Relaxed point defects in TlAgS (Pnma)

Each is one defect in a periodic cell, named by the atoms that it adds and removes. Nearby atoms may have rearranged, and its site needn't be the most stable one. Unless it was free, the lattice is the bulk crystal's, which may come from another functional.

One S vacancy (Ag16S15Tl16, charge +2), loosely relaxed in r2SCAN:
47
Lattice="0 8.807 7.1745 0 8.807 -7.1745 -9.2292 0 7.1745" pbc="T T T"
Tl -0.18 9.981 -5.711
Ag -2.151 7.761 -4.072
S -1.884 5.515 -2.953
S -1.722 9.955 -2.994
Tl -4.566 7.802 -1.955
Ag -2.358 9.893 -0.58
S -6.409 9.96 -0.584
Ag -2.572 5.464 -0.549
Ag -2.58 14.321 -0.449
Ag -6.748 7.75 0.533
S -2.895 3.281 0.636
S -2.682 7.702 0.609
S -2.678 12.077 0.635
Tl -0.246 5.387 1.625
Tl -0.032 9.877 1.565
Tl -0.205 14.496 1.61
Tl -4.423 9.952 1.956
Tl -4.478 5.654 2.054
Tl -4.444 14.237 2.1
S -7.438 7.558 2.941
S -7.414 12.158 2.903
Ag -2.196 3.345 3.064
Ag -2.013 7.715 3.053
Ag -2 12.092 3.07
Ag -7.126 9.85 3.445
Ag -7.108 5.311 3.985
Ag -7.137 14.333 4.045
S -1.886 5.513 4.307
S -1.788 9.91 4.25
Tl -4.55 3.175 5.231
Tl -4.498 7.62 5.162
Tl -4.611 12.2 5.189
Tl -9.22 3.257 5.577
Tl -9.199 7.6 5.559
Tl -0.01 7.694 5.629
Tl -9.184 12.151 5.565
S -6.239 5.516 6.329
S -6.267 14.415 6.39
Ag -2.592 9.891 6.621
Ag -6.717 3.438 7.666
S -2.906 7.734 7.854
Ag -6.886 12.86 8.046
Ag -6.91 6.943 8.067
Tl -4.512 9.943 9.303
S -7.563 11.929 10.096
S -7.582 7.749 10.169
Ag -6.971 9.849 11.359

One S vacancy (Ag16S15Tl16, charge -2), relaxed in r2SCAN:
47
Lattice="0 8.807 7.1745 0 8.807 -7.1745 -9.2292 0 7.1745" pbc="T T T"
Ag -2.151 7.844 -4.231
S -1.704 5.578 -3.141
S -1.834 9.969 -2.929
Tl -4.537 7.721 -2.046
Tl -0.06 3.33 -1.725
Ag -2.438 5.529 -0.734
S -6.516 9.934 -0.726
Ag -2.471 9.829 -0.483
Ag -2.531 14.28 -0.422
S -2.585 3.338 0.538
Ag -6.687 7.799 0.564
S -2.885 12.054 0.619
S -2.783 7.629 0.661
Tl -0.058 5.497 1.613
Tl -0.022 9.937 1.558
Tl -9.153 9.915 1.704
Tl -4.568 5.561 1.941
Tl -4.637 14.327 1.953
Tl -4.678 9.918 2.137
Ag -2.183 3.348 3.003
S -7.331 7.688 2.959
S -7.378 12.012 3.017
Ag -2.388 7.589 3.213
Ag -2.579 12.137 3.207
Ag -7.104 5.396 4.001
Ag -7.138 14.302 3.996
S -1.719 9.858 4.105
S -1.723 5.434 4.342
Tl -4.877 12.05 5.09
Tl -4.587 3.215 5.197
Tl -4.937 7.699 5.162
Tl -9.06 7.805 5.394
Tl -0.003 7.709 5.549
Tl -9.03 11.936 5.458
Ag -6.531 9.918 6.308
S -6.456 5.324 6.429
S -6.353 14.519 6.376
Ag -2.445 9.938 6.523
Ag -6.871 7.571 7.577
Ag -6.58 12.314 7.58
S -2.816 7.758 7.711
Ag -6.813 3.25 7.771
Tl -9.203 14.363 8.74
Tl -4.746 10.042 8.821
S -7.382 12.059 9.927
S -7.375 7.704 10.02
Ag -7.097 9.891 11.198

One S vacancy (Ag16S15Tl16, charge -1, atomic moments summing to 0.5 μB), loosely relaxed in r2SCAN:
47
Lattice="0 8.807 7.1745 0 8.807 -7.1745 -9.2292 0 7.1745" pbc="T T T"
Ag -2.14 7.843 -4.18
S -1.718 5.561 -3.129
S -1.795 9.979 -2.909
Tl -4.514 7.752 -2.026
Tl -0.042 3.294 -1.696
Ag -2.423 5.519 -0.727
S -6.504 9.92 -0.705
Ag -2.479 9.861 -0.481
Ag -2.547 14.276 -0.424
S -2.69 3.332 0.526
Ag -6.708 7.751 0.525
S -2.754 7.64 0.644
S -2.932 12.06 0.637
Tl -0.058 5.457 1.602
Tl -0.047 9.928 1.555
Tl -9.116 9.929 1.702
Tl -4.568 5.535 1.91
Tl -4.591 14.346 1.985
Tl -4.708 9.88 2.058
S -7.356 7.685 2.93
Ag -2.189 3.316 2.969
S -7.369 12.047 2.981
Ag -2.355 12.116 3.125
Ag -2.28 7.593 3.165
Ag -7.098 5.415 3.985
Ag -7.108 14.339 3.966
S -1.81 9.87 4.146
S -1.806 5.42 4.331
Tl -4.888 12.002 5.078
Tl -4.595 3.218 5.167
Tl -4.835 7.728 5.212
Tl -9.066 7.816 5.403
Tl -9.019 11.968 5.406
Tl -0.03 7.694 5.548
Ag -6.551 9.907 6.348
S -6.294 14.455 6.349
S -6.433 5.397 6.411
Ag -2.463 9.916 6.577
Ag -6.879 7.536 7.63
Ag -6.748 12.374 7.62
Ag -6.776 3.283 7.728
S -2.823 7.744 7.756
Tl -9.217 14.415 8.732
Tl -4.733 10.031 8.875
S -7.458 7.734 10.026
S -7.412 12.044 9.971
Ag -7.08 9.888 11.222

One S vacancy (Ag16S15Tl16, charge -3, atomic moments summing to 0.5 μB), relaxed in r2SCAN:
47
Lattice="0 8.807 7.1745 0 8.807 -7.1745 -9.2292 0 7.1745" pbc="T T T"
Ag -2.152 7.827 -4.237
S -1.706 5.562 -3.127
S -1.856 9.942 -2.925
Tl -4.572 7.694 -2.024
Tl -0.048 3.332 -1.73
Ag -2.476 5.495 -0.724
S -6.46 9.953 -0.73
Ag -2.479 9.818 -0.47
Ag -2.461 14.236 -0.462
S -2.558 3.302 0.554
S -2.804 7.604 0.647
Ag -6.7 7.852 0.613
S -2.921 12.044 0.614
Tl -0.051 5.527 1.621
Tl -9.197 9.94 1.675
Tl -4.627 14.336 1.935
Tl -4.536 5.502 1.985
Tl -4.704 9.933 2.227
Ag -2.179 3.334 3.032
S -7.404 7.781 3.002
S -7.366 12.008 3.046
Ag -2.408 7.603 3.198
Ag -2.546 12.122 3.191
Ag -7.119 5.467 3.987
Ag -7.115 14.301 4.029
S -1.675 9.854 4.079
S -1.653 5.452 4.304
Tl -4.935 7.748 5.055
Tl -4.836 12.006 5.1
Tl -4.609 3.264 5.204
Tl -9.088 7.799 5.442
Tl -9.006 11.903 5.473
Ag -6.467 9.91 6.277
S -6.504 5.312 6.439
Ag -2.553 9.903 6.457
S -6.454 14.562 6.451
Ag -6.814 7.575 7.56
Ag -6.585 12.293 7.57
S -2.767 7.707 7.692
Ag -6.842 3.249 7.785
Tl -9.165 9.931 8.645
Tl -9.192 14.368 8.726
Tl -4.79 10.012 8.775
S -7.328 7.704 10.026
S -7.417 12.097 9.959
Ag -7.114 9.913 11.198
Tl -9.225 7.734 12.728

One Ag vacancy (Ag15S16Tl16, charge -1), relaxed in r2SCAN:
47
Lattice="0 8.807 7.1745 0 8.807 -7.1745 -9.2292 0 7.1745" pbc="T T T"
Ag -2.14 7.78 -4.124
S -1.794 5.56 -2.95
S -1.815 9.947 -2.904
Tl -4.583 7.675 -1.967
Tl -0.04 3.277 -1.598
S -6.443 9.935 -0.634
Ag -2.476 5.484 -0.534
Ag -2.495 9.872 -0.478
Ag -2.467 14.24 -0.498
Ag -6.751 7.721 0.515
S -2.789 3.282 0.627
S -2.828 7.676 0.67
S -2.882 12.069 0.677
Tl -0.016 9.939 1.601
Tl -9.09 9.932 1.752
Tl -4.59 5.535 1.974
Tl -4.765 9.915 2.044
Tl -4.597 14.359 1.959
Ag -2.136 3.334 3.048
S -7.367 7.709 2.961
S -7.364 12.061 2.977
Ag -2.156 7.725 3.108
Ag -2.183 12.172 3.102
Ag -7.092 5.454 4.066
Ag -7.091 14.303 4.065
S -1.818 9.939 4.227
S -1.811 5.513 4.251
Tl -4.774 7.812 5.14
Tl -4.779 11.942 5.12
Tl -4.59 3.27 5.206
Tl -9.088 7.783 5.451
Tl -9.065 11.955 5.458
Tl -0.042 7.664 5.583
S -6.426 5.524 6.506
S -6.402 14.332 6.5
S -6.431 9.922 6.555
Ag -2.443 9.875 6.677
Ag -6.759 3.35 7.708
Ag -6.759 7.71 7.696
Ag -6.737 12.158 7.694
S -2.775 7.676 7.798
Tl -9.202 5.486 8.788
Tl -9.181 14.384 8.792
Tl -4.664 9.943 9.074
S -7.457 7.705 10.113
S -7.442 12.064 10.11
Ag -7.086 9.872 11.288

One Tl vacancy (Ag16S16Tl15, charge -1), relaxed in r2SCAN:
47
Lattice="0 8.807 7.1745 0 8.807 -7.1745 -9.2292 0 7.1745" pbc="T T T"
Ag -2.116 7.78 -4.19
S -1.802 5.569 -2.956
S -1.919 9.915 -2.922
Tl -4.585 7.689 -1.973
S -6.403 9.965 -0.669
Ag -2.456 5.47 -0.528
Ag -2.505 9.867 -0.492
Ag -2.441 14.257 -0.52
Ag -6.744 7.79 0.481
S -2.755 3.282 0.646
S -2.803 7.664 0.668
S -2.801 12.093 0.666
Tl -0.01 9.941 1.618
Tl -4.625 5.512 1.962
Tl -4.655 9.939 1.968
Tl -4.597 14.338 1.959
S -7.381 7.668 2.901
S -7.406 12.089 2.989
Ag -2.098 3.306 3.075
Ag -2.139 7.74 3.096
Ag -2.133 12.17 3.097
Ag -7.081 5.484 4.1
Ag -7.092 9.843 4.06
Ag -7.082 14.289 4.106
S -1.783 5.523 4.229
S -1.815 9.943 4.233
Tl -4.605 3.264 5.2
Tl -4.633 7.654 5.203
Tl -4.658 12.087 5.185
Tl -9.228 7.734 5.472
Tl -9.216 11.997 5.47
Tl -9.217 3.239 5.62
Tl -0.017 7.704 5.621
S -6.443 9.92 6.521
S -6.437 14.344 6.548
S -6.47 5.508 6.551
Ag -2.478 9.905 6.67
Ag -6.773 7.729 7.697
Ag -6.781 12.136 7.671
Ag -6.791 3.311 7.755
S -2.802 7.689 7.756
Tl -9.202 5.458 8.802
Tl -9.2 14.416 8.793
Tl -4.569 9.946 9.139
S -7.42 7.688 10.13
S -7.425 12.088 10.112
Ag -7.076 9.878 11.258

One interstitial S atom (Ag16S17Tl16, charge -2), loosely relaxed in r2SCAN:
49
Lattice="0 8.807 7.1745 0 8.807 -7.1745 -9.2292 0 7.1745" pbc="T T T"
Tl -0.045 9.833 -5.759
Ag -2.154 7.649 -4.184
S -2.136 9.851 -3.023
Tl -4.685 7.665 -1.964
Tl 0 7.928 -1.726
Tl -0.058 12.023 -1.467
Ag -2.3 5.449 -0.647
S -6.492 9.896 -0.63
Ag -2.513 14.465 -0.582
Ag -2.557 9.887 -0.513
S -2.507 12.19 0.371
Ag -6.945 7.654 0.495
S -2.35 7.656 0.496
S -2.543 3.34 0.702
Ag -6.587 12.091 0.763
Tl -0.058 14.212 1.643
Tl -4.423 5.417 1.984
Tl -4.685 8.92 1.985
Tl -4.601 14.354 2.033
S -4.993 11.475 2.769
Ag -2.415 12.029 2.907
S -8.223 12.186 2.897
S -7.223 3.396 2.967
S -7.616 7.774 2.955
Ag -1.962 7.804 3.041
Ag -1.688 3.301 3.081
Ag -6.975 10.127 3.97
Ag -7.369 14.238 4.041
S -2.128 5.581 4.112
S -1.812 14.231 4.085
Ag -7.077 5.637 4.153
S -1.541 9.973 4.172
Tl -4.671 7.753 5.248
Tl -4.536 3.312 5.261
Tl -0.058 7.675 5.55
Tl -4.551 12.232 5.468
Tl -9.056 3.348 5.553
S -6.607 14.333 6.44
S -6.488 9.941 6.497
Ag -2.417 10.021 6.504
S -6.46 5.479 6.595
Ag -6.728 7.755 7.667
S -2.802 7.838 7.711
Ag -6.86 12.156 7.67
Tl -9.16 5.685 8.562
Tl -9.15 9.958 8.775
Tl -4.523 10.075 9.147
S -7.233 7.741 10.14
Ag -7.088 9.964 11.288

One interstitial S atom (Ag16S17Tl16, charge -1, atomic moments summing to 0.7 μB), loosely relaxed in r2SCAN:
49
Lattice="0 8.807 7.1745 0 8.807 -7.1745 -9.2292 0 7.1745" pbc="T T T"
Tl -0.041 9.778 -5.728
Ag -2.182 7.635 -4.156
S -2.112 9.843 -3.014
Tl -4.699 7.686 -1.977
Tl -0.05 12.072 -1.465
Ag -2.307 5.471 -0.645
S -6.538 9.894 -0.629
Ag -2.487 14.424 -0.556
Ag -2.509 9.911 -0.523
S -2.588 12.176 0.431
Ag -6.922 7.622 0.476
S -2.277 7.666 0.513
S -2.51 3.354 0.709
Tl -0.03 14.248 1.676
Tl -4.656 8.976 1.888
Tl -4.399 5.368 1.979
Tl -4.678 14.477 2.029
S -5.096 11.533 2.693
S -7.51 7.776 2.946
Ag -2.518 12.026 2.924
S -8.146 12.178 2.914
S -7.219 3.385 2.97
Ag -1.635 3.283 3.076
Ag -2.003 7.762 3.078
Ag -6.949 10.124 3.953
Ag -7.322 14.266 4.04
Ag -7.06 5.612 4.135
S -1.802 14.212 4.082
S -2.027 5.545 4.18
S -1.671 9.97 4.187
Tl -4.656 7.752 5.229
Tl -4.579 3.311 5.255
Tl -9.21 7.868 5.414
Tl -0.05 7.705 5.541
Tl -4.531 12.175 5.495
Tl -9.093 3.313 5.55
S -6.546 14.319 6.435
S -6.532 9.96 6.473
S -6.478 5.508 6.582
Ag -2.432 10.004 6.558
Ag -6.748 7.79 7.642
S -2.786 7.807 7.723
Ag -6.852 12.158 7.689
Ag -6.646 3.318 7.858
Tl -9.162 5.697 8.57
Tl -9.165 9.968 8.815
Tl -4.522 10.061 9.139
S -7.276 7.755 10.116
Ag -7.066 9.955 11.285

One interstitial Ag atom (Ag17S16Tl16, charge +1), relaxed in r2SCAN:
49
Lattice="0 8.807 7.1745 0 8.807 -7.1745 -9.2292 0 7.1745" pbc="T T T"
Tl -0.023 9.939 -5.579
Ag -2.119 7.762 -4.083
S -1.834 5.543 -2.968
S -1.792 9.968 -2.994
Tl -4.63 7.698 -1.991
Tl -0.068 3.287 -1.6
S -6.653 9.954 -0.666
Ag -2.186 9.689 -0.584
Ag -2.455 5.496 -0.549
Ag -2.465 14.262 -0.494
Ag -4.606 11.001 -0.008
Ag -6.768 7.75 0.492
S -2.784 3.29 0.603
S -2.801 7.668 0.684
S -2.569 12.059 0.661
Tl -0.035 5.566 1.612
Tl -4.659 5.567 1.821
Tl -4.594 14.315 1.99
Tl -4.544 9.555 2.497
S -7.405 7.709 2.914
Ag -2.072 3.363 2.999
S -7.431 12.049 2.984
Ag -2.044 7.692 3.083
Ag -2.143 12.122 3.137
Ag -7.204 5.523 4.087
Ag -7.108 14.252 4.078
Ag -7.163 9.851 4.18
S -1.834 9.901 4.243
S -1.831 5.507 4.258
Tl -4.701 3.67 4.682
Tl -4.652 12.088 5.223
Tl -4.574 7.646 5.352
Tl -9.188 7.64 5.564
Tl -0.008 7.65 5.58
Tl -9.208 12.085 5.573
S -6.438 5.543 6.485
S -6.419 14.353 6.503
S -6.447 9.921 6.572
Ag -2.462 9.857 6.676
Ag -7.023 3.511 7.748
Ag -6.767 7.716 7.723
Ag -6.77 12.161 7.673
S -2.813 7.662 7.842
Tl -9.163 9.919 8.778
Tl -9.225 14.367 8.76
Tl -4.576 9.933 9.128
S -7.392 7.666 10.141
S -7.398 12.118 10.105
Ag -7.081 9.896 11.206

One interstitial Tl atom (Ag16S16Tl17, charge +3), loosely relaxed in r2SCAN:
49
Lattice="0 8.807 7.1745 0 8.807 -7.1745 -9.2292 0 7.1745" pbc="T T T"
Tl -0.41 9.908 -5.888
Ag -2.109 7.817 -4.118
S -1.48 9.936 -2.965
S -1.926 5.601 -2.908
Tl -4.648 7.754 -2.02
Tl -0.01 3.389 -1.542
Tl -0.046 7.312 -1.355
Tl -0.029 12.473 -1.419
Ag -2.7 5.365 -0.554
S -6.621 9.943 -0.57
Ag -2.251 9.895 -0.637
Ag -6.884 7.577 0.276
S -2.927 3.227 0.648
S -2.704 7.707 0.584
S -2.555 12.111 0.669
Tl -0.057 5.474 1.602
Tl -0.065 14.407 1.56
Tl -4.59 5.553 2.046
Tl -3.482 9.963 2.108
Tl -4.559 14.339 2.062
Tl -6.254 9.863 2.233
S -7.623 12.036 2.807
S -7.599 7.693 2.851
Ag -2.119 3.252 3.024
Ag -1.925 7.532 2.989
Ag -1.725 12.256 3.108
Ag -7.011 5.535 4.074
Ag -6.991 14.118 4.055
S -1.683 9.882 4.165
S -2.015 5.427 4.264
Ag -8.25 9.853 4.626
Tl -4.706 7.805 5.086
Tl -4.686 11.985 5.123
Tl -4.641 3.2 5.201
Tl -0.059 7.542 5.518
S -6.231 5.622 6.457
S -6.543 9.942 6.484
Ag -2.702 9.862 6.463
S -6.285 14.234 6.461
Ag -2.73 5.567 6.65
Ag -6.845 3.535 7.547
S -2.893 7.732 7.846
Ag -6.665 7.756 7.782
Ag -6.702 12.155 7.818
Tl -8.952 9.904 8.552
Tl -4.694 9.938 9.191
S -7.431 7.58 10.172
S -7.472 12.111 10.199
Ag -7.231 9.832 11.246

One interstitial Tl atom (Ag16S16Tl17, charge +1), loosely relaxed in r2SCAN:
49
Lattice="0 8.807 7.1745 0 8.807 -7.1745 -9.2292 0 7.1745" pbc="T T T"
Tl -0.062 9.865 -5.656
Ag -2.045 7.703 -4.16
S -1.787 5.516 -2.987
S -1.895 9.873 -2.992
Tl -4.608 7.675 -1.934
Tl -0.05 7.661 -1.638
Tl -0.01 12.081 -1.569
Ag -2.447 5.419 -0.582
S -6.403 9.903 -0.606
Ag -2.425 14.314 -0.553
Ag -2.458 9.827 -0.547
Ag -6.895 7.657 0.434
S -2.433 12.078 0.523
S -2.747 7.629 0.578
S -2.721 3.276 0.681
Tl -0.063 5.571 1.543
Tl -4.596 5.399 1.981
Tl -4.743 9.133 1.977
Tl -4.76 15.194 1.988
Tl -4.684 12.18 2.314
S -7.39 7.698 2.938
S -7.793 12.092 2.873
Ag -2.062 7.733 3.023
Ag -1.735 12.134 3.006
Ag -2.021 3.31 3.119
Ag -7.076 5.502 4.124
Ag -7.237 9.948 4.106
Ag -7.197 14.232 4.058
S -1.881 5.545 4.174
S -1.845 9.924 4.174
Tl -4.606 7.665 5.224
Tl -4.551 3.281 5.261
Tl -0.018 7.707 5.486
Tl -4.571 12.038 5.521
Tl -9.226 3.253 5.559
S -6.456 9.954 6.505
S -6.457 14.295 6.467
S -6.414 5.527 6.57
Ag -2.471 9.915 6.586
Ag -6.954 3.316 7.604
Ag -6.905 7.777 7.6
S -2.718 7.723 7.734
Ag -6.831 12.148 7.729
Tl -9.178 9.901 8.717
Tl -9.163 14.367 8.716
Tl -4.597 10.058 9.162
S -7.443 7.708 10.106
S -7.379 12.099 10.162
Ag -7.034 9.873 11.295

One interstitial Tl atom (Ag16S16Tl17, charge +2, atomic moments summing to 0.7 μB), loosely relaxed in r2SCAN:
49
Lattice="0 8.807 7.1745 0 8.807 -7.1745 -9.2292 0 7.1745" pbc="T T T"
Tl -0.085 9.972 -5.795
Ag -1.972 7.704 -4.103
S -1.596 9.915 -3.012
Tl -4.561 7.723 -2.057
S -6.448 9.913 -0.708
Ag -2.358 9.894 -0.622
Ag -2.511 14.371 -0.578
Ag -2.539 5.374 -0.532
Ag -6.793 7.745 0.476
S -2.661 7.673 0.507
S -2.769 12.118 0.474
S -2.878 3.231 0.666
Tl -0.052 5.532 1.561
Tl -4.344 9.85 1.613
Tl -0.002 9.956 1.642
Tl -0.046 14.196 1.57
Tl -4.565 5.586 1.947
Tl -4.585 14.361 1.911
S -7.664 7.545 2.806
S -7.539 12.251 2.758
Ag -2.064 7.786 2.946
Ag -2.162 12.058 2.899
Ag -2.089 3.31 3.059
Tl -6.511 9.879 3.742
Ag -6.952 5.441 4.004
Ag -6.934 14.329 4.027
S -1.966 5.568 4.121
S -1.816 9.936 4.194
S -2.012 14.231 4.151
Tl -4.586 3.229 5.077
Tl -4.475 12.207 5.141
Tl -4.415 7.61 5.196
Tl -9.175 3.197 5.426
Tl -9.218 6.987 5.548
Tl -9.169 12.763 5.543
Ag -8.837 9.862 5.673
S -6.255 5.511 6.412
S -6.314 14.373 6.451
S -6.563 9.933 6.592
Ag -2.523 9.889 6.585
Ag -6.708 3.341 7.578
Ag -6.756 7.646 7.612
Ag -6.614 12.22 7.671
S -2.705 7.715 7.824
Tl -4.585 9.863 9.16
S -7.435 7.68 10.017
S -7.332 12.052 10.055
Ag -7.053 9.83 11.214
Tl -9.212 7.755 12.659

S in place of one Ag atom (Ag15S17Tl16, charge +1), loosely relaxed in r2SCAN:
48
Lattice="0 8.807 7.1745 0 8.807 -7.1745 -9.2292 0 7.1745" pbc="T T T"
Tl -0.004 9.825 -5.446
Ag -2.174 7.702 -4.16
S -1.819 5.528 -2.977
S -2.032 9.935 -3.011
Tl -4.577 7.708 -1.957
Tl -0.239 12.031 -1.514
S -6.51 9.996 -0.669
Ag -2.348 5.479 -0.525
Ag -2.502 9.812 -0.521
Ag -2.437 14.238 -0.458
Ag -6.745 7.847 0.539
S -2.741 3.278 0.617
S -2.919 12.033 0.602
S -2.69 7.635 0.666
Tl -0.016 5.528 1.616
Tl -0.073 9.915 1.627
Tl -4.634 5.53 1.933
Tl -4.604 14.401 1.941
Tl -4.592 9.799 2.049
S -7.562 7.409 2.839
Ag -2.095 12.164 2.963
Ag -2.163 3.395 3.057
Ag -2.103 7.713 3.108
S -7.258 12.019 3.215
Ag -7.077 5.294 4.145
Ag -7.07 14.33 4.121
S -1.859 9.942 4.179
S -1.785 5.522 4.272
S -6.977 10.06 4.386
Tl -4.636 3.244 5.21
Tl -4.558 7.497 5.213
Tl -4.37 12.286 5.163
Tl -9.21 7.745 5.371
Tl -9.197 3.226 5.552
Tl -0.008 7.697 5.59
S -6.406 10.13 6.418
S -6.346 14.438 6.509
S -6.568 5.49 6.602
Ag -2.464 9.896 6.611
Ag -6.897 7.823 7.519
Ag -6.915 12.333 7.635
S -2.799 7.704 7.745
Ag -6.707 3.297 7.882
Tl -9.221 14.309 8.724
Tl -4.505 9.984 9.181
S -7.394 7.636 9.992
S -7.403 11.97 10.036
Ag -7.069 9.768 11.246

Ag in place of one S atom (Ag17S15Tl16, charge +1), relaxed in r2SCAN:
48
Lattice="0 8.807 7.1745 0 8.807 -7.1745 -9.2292 0 7.1745" pbc="T T T"
Tl -0.075 9.992 -5.601
Ag -2.102 7.834 -4.039
S -1.691 5.545 -3.058
S -1.698 9.995 -2.886
Tl -4.518 7.772 -1.962
Ag -2.419 5.44 -0.678
S -6.428 9.917 -0.649
Ag -2.393 9.874 -0.468
Ag -2.566 14.338 -0.407
Ag -6.728 7.746 0.523
S -2.813 3.303 0.598
S -2.652 7.634 0.623
S -2.765 12.092 0.65
Tl -0.01 9.926 1.649
Tl -0.076 14.417 1.572
Tl -0.124 5.488 1.666
Tl -4.472 9.922 1.943
Tl -4.552 5.576 1.979
Tl -4.463 14.301 2.128
S -7.41 7.616 2.926
S -7.384 12.113 2.937
Ag -2.215 3.319 3.025
Ag -2.162 7.634 3.131
Ag -2.11 12.105 3.094
Ag -7.001 9.853 3.797
Ag -7.055 5.439 4.079
Ag -7.045 14.311 4.053
S -1.857 9.891 4.217
S -1.853 5.451 4.345
Tl -4.555 3.214 5.189
Tl -4.7 12.052 5.235
Tl -4.614 7.694 5.265
Tl -9.217 3.272 5.54
Tl -9.099 12.066 5.517
Tl -9.149 7.75 5.585
Tl -0.031 7.66 5.596
S -6.271 14.384 6.425
S -6.319 5.472 6.455
Ag -6.513 9.908 6.564
Ag -2.485 9.889 6.634
Ag -6.732 3.322 7.684
Ag -6.787 7.408 7.836
Ag -6.883 12.472 7.788
S -2.827 7.749 7.885
Tl -4.711 9.984 9.047
S -7.48 7.707 10.128
S -7.4 12.038 10.115
Ag -7.069 9.855 11.296

Ag in place of one S atom (Ag17S15Tl16, charge -1), relaxed in r2SCAN:
48
Lattice="0 8.807 7.1745 0 8.807 -7.1745 -9.2292 0 7.1745" pbc="T T T"
Tl -0.172 9.951 -5.655
Ag -2.139 7.83 -4.177
S -1.722 5.587 -3.078
S -1.789 9.956 -2.908
Tl -4.555 7.705 -1.999
Tl -0.03 3.34 -1.675
Ag -2.457 5.505 -0.674
S -6.512 9.928 -0.66
Ag -2.419 9.832 -0.472
Ag -2.581 14.351 -0.375
S -2.544 3.333 0.628
Ag -6.694 7.797 0.572
S -2.702 12.076 0.626
S -2.741 7.642 0.688
Tl -0.04 14.266 1.605
Tl -0.107 5.561 1.664
Tl -4.524 5.568 2.039
Tl -4.447 9.952 2.046
Tl -4.644 14.298 2.041
S -7.39 7.524 2.932
S -7.453 12.075 2.993
Ag -2.127 3.356 3.103
Ag -2.303 7.616 3.22
Ag -2.452 12.139 3.201
Ag -7.129 9.782 3.726
Ag -7.118 14.27 4.119
Ag -7.038 5.372 4.154
S -1.727 9.873 4.176
S -1.768 5.462 4.399
Tl -4.584 3.205 5.242
Tl -4.749 12.087 5.241
Tl -4.828 7.682 5.261
Tl -9.144 7.739 5.551
Tl -9.084 11.969 5.605
Ag -6.402 9.95 6.438
S -6.404 5.388 6.547
Ag -2.528 9.941 6.54
S -6.353 14.481 6.47
Ag -6.892 7.607 7.652
Ag -6.55 12.337 7.721
Ag -6.813 3.259 7.754
S -2.905 7.793 7.79
Tl -9.167 9.92 8.802
Tl -4.715 10.119 8.957
S -7.361 12.062 10.045
S -7.345 7.663 10.098
Ag -7.086 9.854 11.255
Tl -9.216 7.699 12.765

Ag in place of one S atom (Ag17S15Tl16, charge -3), loosely relaxed in r2SCAN:
48
Lattice="0 8.807 7.1745 0 8.807 -7.1745 -9.2292 0 7.1745" pbc="T T T"
Tl -0.133 9.914 -5.666
Ag -2.069 7.786 -4.125
S -1.597 5.56 -3.046
S -1.746 9.918 -2.854
Tl -4.559 7.712 -2.023
Tl -0.067 3.342 -1.665
Ag -2.472 5.515 -0.697
S -6.37 9.936 -0.692
Ag -2.425 9.86 -0.43
Ag -2.603 14.331 -0.371
Ag -6.695 7.755 0.401
S -2.505 3.363 0.684
S -2.864 7.646 0.672
S -2.847 12.077 0.676
Tl -0.117 5.574 1.539
Tl -0.005 14.183 1.524
Tl -4.656 14.287 2.045
Tl -4.449 5.513 2.079
Tl -4.54 9.978 2.161
S -7.518 7.583 2.726
S -7.547 12.109 2.674
Ag -2.023 3.323 3.139
Ag -2.37 7.607 3.208
Ag -2.547 12.161 3.263
Ag -7.113 9.837 3.894
Ag -7.092 5.52 4.078
Ag -7.174 14.131 4.061
S -1.748 9.866 4.203
S -1.743 5.476 4.42
Tl -4.545 3.219 5.155
Tl -4.921 7.838 5.179
Tl -4.813 12.002 5.26
Tl -8.855 11.855 5.548
Tl -0.039 7.679 5.616
Tl -8.928 7.87 5.634
S -6.348 5.537 6.45
S -6.468 14.377 6.421
Ag -6.427 9.963 6.513
Ag -2.584 9.947 6.59
Ag -6.802 3.357 7.481
Ag -6.7 7.653 7.847
S -2.852 7.772 7.853
Ag -6.374 12.303 7.854
Tl -9.092 9.911 8.803
Tl -4.878 9.968 9.09
S -7.414 12.088 10.134
S -7.514 7.641 10.236
Ag -7.075 9.856 11.275

Ag in place of one S atom (Ag17S15Tl16, charge -2, atomic moments summing to 0.5 μB), relaxed in r2SCAN:
48
Lattice="0 8.807 7.1745 0 8.807 -7.1745 -9.2292 0 7.1745" pbc="T T T"
Tl -0.134 9.933 -5.63
Ag -2.134 7.815 -4.167
S -1.685 5.583 -3.072
S -1.782 9.936 -2.878
Tl -4.562 7.713 -1.996
Tl -0.044 3.339 -1.676
Ag -2.462 5.501 -0.686
S -6.451 9.95 -0.682
Ag -2.432 9.844 -0.445
Ag -2.579 14.346 -0.376
Ag -6.701 7.807 0.51
S -2.516 3.339 0.653
S -2.774 7.634 0.681
S -2.767 12.08 0.651
Tl -0.103 5.532 1.607
Tl -0.03 14.23 1.562
Tl -4.493 5.55 2.041
Tl -4.652 14.302 2.035
Tl -4.469 9.955 2.126
S -7.479 7.552 2.842
S -7.496 12.07 2.861
Ag -2.103 3.338 3.119
Ag -2.32 7.595 3.218
Ag -2.493 12.145 3.234
Ag -7.056 9.788 3.853
Ag -7.051 5.433 4.104
Ag -7.14 14.207 4.08
S -1.733 9.863 4.181
S -1.727 5.453 4.417
Tl -4.566 3.223 5.221
Tl -4.882 7.755 5.2
Tl -4.778 12.035 5.254
Tl -9.076 7.783 5.573
Tl -8.972 11.9 5.564
S -6.422 14.466 6.442
S -6.392 5.457 6.495
Ag -6.392 9.958 6.501
Ag -2.538 9.939 6.564
Ag -6.832 3.316 7.641
Ag -6.833 7.615 7.73
S -2.909 7.786 7.808
Ag -6.452 12.339 7.764
Tl -9.128 9.912 8.779
Tl -4.788 10.084 9.035
S -7.406 12.078 10.066
S -7.417 7.661 10.157
Ag -7.079 9.87 11.256
Tl -9.223 7.691 12.778
